Relaxed structures: CuAlI4

In CuAlI4, one Al atom in 5 was replaced by Si or In. All runs used one cell of 30 atoms, in which the atoms and the lattice relaxed.

CuAlI4 (I-4), relaxed in HSE06:
{"group": "I-4", "cell": {"a": 6.535, "c": 11.331}, "sites": [["Al", "2d", 0, 0.5, 0.75], ["Cu", "2a", 0, 0, 0], ["I", "8g", 0.2212, 0.7378, 0.8756]]}

Si substituting for Al in CuAlI4 (I-4), 1 in 5, spin-polarized, relaxed in HSE06 (doubtful):
{"group": "I-4", "cell": {"a": 14.625, "c": 11.361}, "sites": [["Al", "8g", 0.1001, 0.8002, 0.2508], ["Cu", "2a", 0, 0, 0], ["Cu", "8g", 0.1019, 0.2993, 0.4983], ["I", "8g", 0.0353, 0.1489, 0.1245], ["I", "8g", 0.0481, 0.6643, 0.3753], ["I", "8g", 0.0533, 0.6392, 0.8784], ["I", "8g", 0.0643, 0.1506, 0.623], ["I", "8g", 0.2372, 0.7498, 0.1272], ["Si", "2d", 0, 0.5, 0.75]]}

Si substituting for Al in CuAlI4 (I-4), 1 in 5, spin-polarized, relaxed in PBEsol:
{"group": "I-4", "cell": {"a": 13.736, "c": 11.334}, "sites": [["Al", "8g", 0.1002, 0.8002, 0.2495], ["Cu", "2b", 0, 0, 0.5], ["Cu", "8g", 0.1024, 0.3, 0.001], ["I", "8g", 0.0459, 0.1509, 0.3769], ["I", "8g", 0.0501, 0.6541, 0.1231], ["I", "8g", 0.0504, 0.6501, 0.6191], ["I", "8g", 0.054, 0.149, 0.8782], ["I", "8g", 0.2478, 0.752, 0.3745], ["Si", "2d", 0, 0.5, 0.75]]}

Si substituting for Al in CuAlI4 (I-4), 1 in 5, spin-polarized, relaxed in r2SCAN:
{"group": "I-4", "cell": {"a": 14.113, "c": 11.456}, "sites": [["Al", "8g", 0.1002, 0.8003, 0.2508], ["Cu", "2a", 0, 0, 0], ["Cu", "8g", 0.1027, 0.3002, 0.4987], ["I", "8g", 0.0414, 0.1497, 0.1247], ["I", "8g", 0.0491, 0.6585, 0.3756], ["I", "8g", 0.0517, 0.646, 0.8798], ["I", "8g", 0.0584, 0.1501, 0.6228], ["I", "8g", 0.2433, 0.7511, 0.1269], ["Si", "2d", 0, 0.5, 0.75]]}

In substituting for Al in CuAlI4 (I-4), 1 in 5, relaxed in HSE06 (doubtful):
{"group": "I-4", "cell": {"a": 14.658, "c": 11.429}, "sites": [["Al", "8g", 0.1007, 0.8009, 0.2522], ["Cu", "2a", 0, 0, 0], ["Cu", "8g", 0.1034, 0.2982, 0.4951], ["I", "8g", 0.0339, 0.1477, 0.1259], ["I", "8g", 0.0471, 0.6651, 0.3745], ["I", "8g", 0.054, 0.6447, 0.8854], ["I", "8g", 0.0649, 0.1509, 0.6206], ["I", "8g", 0.2381, 0.7508, 0.1304], ["In", "2d", 0, 0.5, 0.75]]}

In substituting for Al in CuAlI4 (I-4), 1 in 5, relaxed in PBEsol:
{"group": "I-4", "cell": {"a": 13.766, "c": 11.411}, "sites": [["Al", "8g", 0.1012, 0.8012, 0.2484], ["Cu", "2b", 0, 0, 0.5], ["Cu", "8g", 0.1037, 0.2984, 0.005], ["I", "8g", 0.0443, 0.1496, 0.3753], ["I", "8g", 0.0493, 0.6552, 0.1241], ["I", "8g", 0.0512, 0.655, 0.6116], ["I", "8g", 0.0543, 0.1498, 0.88], ["I", "8g", 0.2468, 0.2491, 0.6282], ["In", "2d", 0, 0.5, 0.75]]}

In substituting for Al in CuAlI4 (I-4), 1 in 5, relaxed in r2SCAN:
{"group": "I-4", "cell": {"a": 14.13, "c": 11.531}, "sites": [["Al", "8g", 0.1009, 0.8012, 0.2519], ["Cu", "2a", 0, 0, 0], ["Cu", "8g", 0.1038, 0.2986, 0.4952], ["I", "8g", 0.0404, 0.1484, 0.1263], ["I", "8g", 0.0484, 0.6593, 0.3748], ["I", "8g", 0.0525, 0.6512, 0.8865], ["I", "8g", 0.0585, 0.1506, 0.6211], ["I", "8g", 0.2444, 0.7523, 0.1294], ["In", "2d", 0, 0.5, 0.75]]}
